Relaxed structures from a DFT study of Be on Rh's site in Rh (Fm-3m)

They can include metastable forms and reference structures, such as a clean host or a free molecule. Learned potentials proposed many of the starting structures, and made any amorphous part.

A periodic cell (BeRh215), relaxed in r2SCAN:
216
Lattice="0 11.4064 11.4064 11.4064 0 11.4064 11.4064 11.4064 0" pbc="T T T"
Be 0 0 0
Rh 1.873 1.873 0
Rh 3.804 3.804 0
Rh 5.703 5.703 0
Rh 7.603 7.603 0
Rh 9.533 9.533 0
Rh 1.873 0 1.873
Rh 0 1.873 1.873
Rh 3.796 1.9 1.9
Rh 1.9 3.796 1.9
Rh 5.704 3.802 1.902
Rh 3.802 5.704 1.902
Rh 7.604 5.703 1.902
Rh 5.703 7.604 1.902
Rh 9.506 7.61 1.9
Rh 7.61 9.506 1.9
Rh 11.406 9.533 1.873
Rh 9.533 11.406 1.873
Rh 3.804 0 3.804
Rh 1.9 1.9 3.796
Rh 5.704 1.902 3.802
Rh 0 3.804 3.804
Rh 3.799 3.799 3.799
Rh 7.604 3.803 3.803
Rh 1.902 5.704 3.802
Rh 5.703 5.703 3.802
Rh 9.505 5.703 3.802
Rh 3.803 7.604 3.803
Rh 7.607 7.607 3.799
Rh 11.406 7.603 3.804
Rh 5.703 9.505 3.802
Rh 9.506 9.506 3.796
Rh 7.603 11.406 3.804
Rh 11.406 11.406 3.792
Rh 5.703 0 5.703
Rh 3.802 1.902 5.704
Rh 7.604 1.902 5.703
Rh 1.902 3.802 5.704
Rh 5.703 3.802 5.703
Rh 9.505 3.802 5.703
Rh 0 5.703 5.703
Rh 3.802 5.703 5.703
Rh 7.604 5.703 5.703
Rh 11.406 5.703 5.703
Rh 1.902 7.604 5.703
Rh 5.703 7.604 5.703
Rh 9.505 7.604 5.704
Rh 13.308 7.604 5.704
Rh 3.802 9.505 5.703
Rh 7.604 9.505 5.704
Rh 11.406 9.506 5.698
Rh 15.209 9.505 5.704
Rh 5.703 11.406 5.703
Rh 9.506 11.406 5.698
Rh 13.307 11.406 5.698
Rh 7.604 13.308 5.704
Rh 11.406 13.307 5.698
Rh 9.505 15.209 5.704
Rh 7.603 0 7.603
Rh 5.703 1.902 7.604
Rh 9.506 1.9 7.61
Rh 3.803 3.803 7.604
Rh 7.607 3.799 7.607
Rh 11.406 3.804 7.603
Rh 1.902 5.703 7.604
Rh 5.703 5.703 7.604
Rh 9.505 5.704 7.604
Rh 13.308 5.704 7.604
Rh 0 7.603 7.603
Rh 3.799 7.607 7.607
Rh 7.604 7.604 7.604
Rh 11.406 7.606 7.606
Rh 15.209 7.604 7.604
Rh 1.9 9.506 7.61
Rh 5.704 9.505 7.604
Rh 9.506 9.506 7.604
Rh 13.307 9.506 7.604
Rh 17.109 9.505 7.604
Rh 3.804 11.406 7.603
Rh 7.606 11.406 7.606
Rh 11.406 11.406 7.603
Rh 15.207 11.406 7.606
Rh 5.704 13.308 7.604
Rh 9.506 13.307 7.604
Rh 13.307 13.307 7.604
Rh 7.604 15.209 7.604
Rh 11.406 15.207 7.606
Rh 9.505 17.109 7.604
Rh 9.533 0 9.533
Rh 7.61 1.9 9.506
Rh 11.406 1.873 9.533
Rh 5.703 3.802 9.505
Rh 9.506 3.796 9.506
Rh 3.802 5.703 9.505
Rh 7.604 5.704 9.505
Rh 11.406 5.698 9.506
Rh 15.209 5.704 9.505
Rh 1.9 7.61 9.506
Rh 5.704 7.604 9.505
Rh 9.506 7.604 9.506
Rh 13.307 7.604 9.506
Rh 17.109 7.604 9.505
Rh 0 9.533 9.533
Rh 3.796 9.506 9.506
Rh 7.604 9.506 9.506
Rh 11.406 9.505 9.505
Rh 15.209 9.506 9.506
Rh 1.873 11.406 9.533
Rh 5.698 11.406 9.506
Rh 9.505 11.406 9.505
Rh 13.308 11.406 9.505
Rh 17.114 11.406 9.506
Rh 7.604 13.307 9.506
Rh 11.406 13.308 9.505
Rh 15.209 13.307 9.506
Rh 5.704 15.209 9.505
Rh 9.506 15.209 9.506
Rh 13.307 15.209 9.506
Rh 7.604 17.109 9.505
Rh 11.406 17.114 9.506
Rh 9.533 1.873 11.406
Rh 7.603 3.804 11.406
Rh 11.406 3.792 11.406
Rh 5.703 5.703 11.406
Rh 9.506 5.698 11.406
Rh 13.307 5.698 11.406
Rh 3.804 7.603 11.406
Rh 7.606 7.606 11.406
Rh 11.406 7.603 11.406
Rh 15.207 7.606 11.406
Rh 1.873 9.533 11.406
Rh 5.698 9.506 11.406
Rh 9.505 9.505 11.406
Rh 13.308 9.505 11.406
Rh 17.114 9.506 11.406
Rh 3.792 11.406 11.406
Rh 7.603 11.406 11.406
Rh 11.406 11.406 11.406
Rh 15.21 11.406 11.406
Rh 19.021 11.406 11.406
Rh 5.698 13.307 11.406
Rh 9.505 13.308 11.406
Rh 13.308 13.308 11.406
Rh 17.114 13.307 11.406
Rh 7.606 15.207 11.406
Rh 11.406 15.21 11.406
Rh 15.207 15.207 11.406
Rh 9.506 17.114 11.406
Rh 13.307 17.114 11.406
Rh 11.406 19.021 11.406
Rh 7.604 5.704 13.308
Rh 11.406 5.698 13.307
Rh 5.704 7.604 13.308
Rh 9.506 7.604 13.307
Rh 13.307 7.604 13.307
Rh 7.604 9.506 13.307
Rh 11.406 9.505 13.308
Rh 15.209 9.506 13.307
Rh 5.698 11.406 13.307
Rh 9.505 11.406 13.308
Rh 13.308 11.406 13.308
Rh 17.114 11.406 13.307
Rh 7.604 13.307 13.307
Rh 11.406 13.308 13.308
Rh 15.209 13.307 13.307
Rh 19.017 13.306 13.306
Rh 9.506 15.209 13.307
Rh 13.307 15.209 13.307
Rh 17.109 15.209 13.308
Rh 20.913 15.202 13.306
Rh 11.406 17.114 13.307
Rh 15.209 17.109 13.308
Rh 13.306 19.017 13.306
Rh 15.202 20.913 13.306
Rh 9.505 5.704 15.209
Rh 7.604 7.604 15.209
Rh 11.406 7.606 15.207
Rh 5.704 9.505 15.209
Rh 9.506 9.506 15.209
Rh 13.307 9.506 15.209
Rh 7.606 11.406 15.207
Rh 11.406 11.406 15.21
Rh 15.207 11.406 15.207
Rh 9.506 13.307 15.209
Rh 13.307 13.307 15.209
Rh 17.109 13.308 15.209
Rh 20.913 13.306 15.202
Rh 11.406 15.207 15.207
Rh 15.209 15.209 15.209
Rh 19.014 15.205 15.205
Rh 13.308 17.109 15.209
Rh 17.11 17.11 15.209
Rh 15.205 19.014 15.205
Rh 13.306 20.913 15.202
Rh 9.505 7.604 17.109
Rh 7.604 9.505 17.109
Rh 11.406 9.506 17.114
Rh 9.506 11.406 17.114
Rh 13.307 11.406 17.114
Rh 11.406 13.307 17.114
Rh 15.209 13.308 17.109
Rh 13.308 15.209 17.109
Rh 17.11 15.209 17.11
Rh 15.209 17.11 17.11
Rh 19.01 17.11 17.11
Rh 17.11 19.01 17.11
Rh 11.406 11.406 19.021
Rh 13.306 13.306 19.017
Rh 15.205 15.205 19.014
Rh 17.11 17.11 19.01
Rh 19.014 19.014 19.014
Rh 20.913 20.913 19.017
Rh 15.202 13.306 20.913
Rh 13.306 15.202 20.913
Rh 20.913 19.017 20.913
Rh 19.017 20.913 20.913
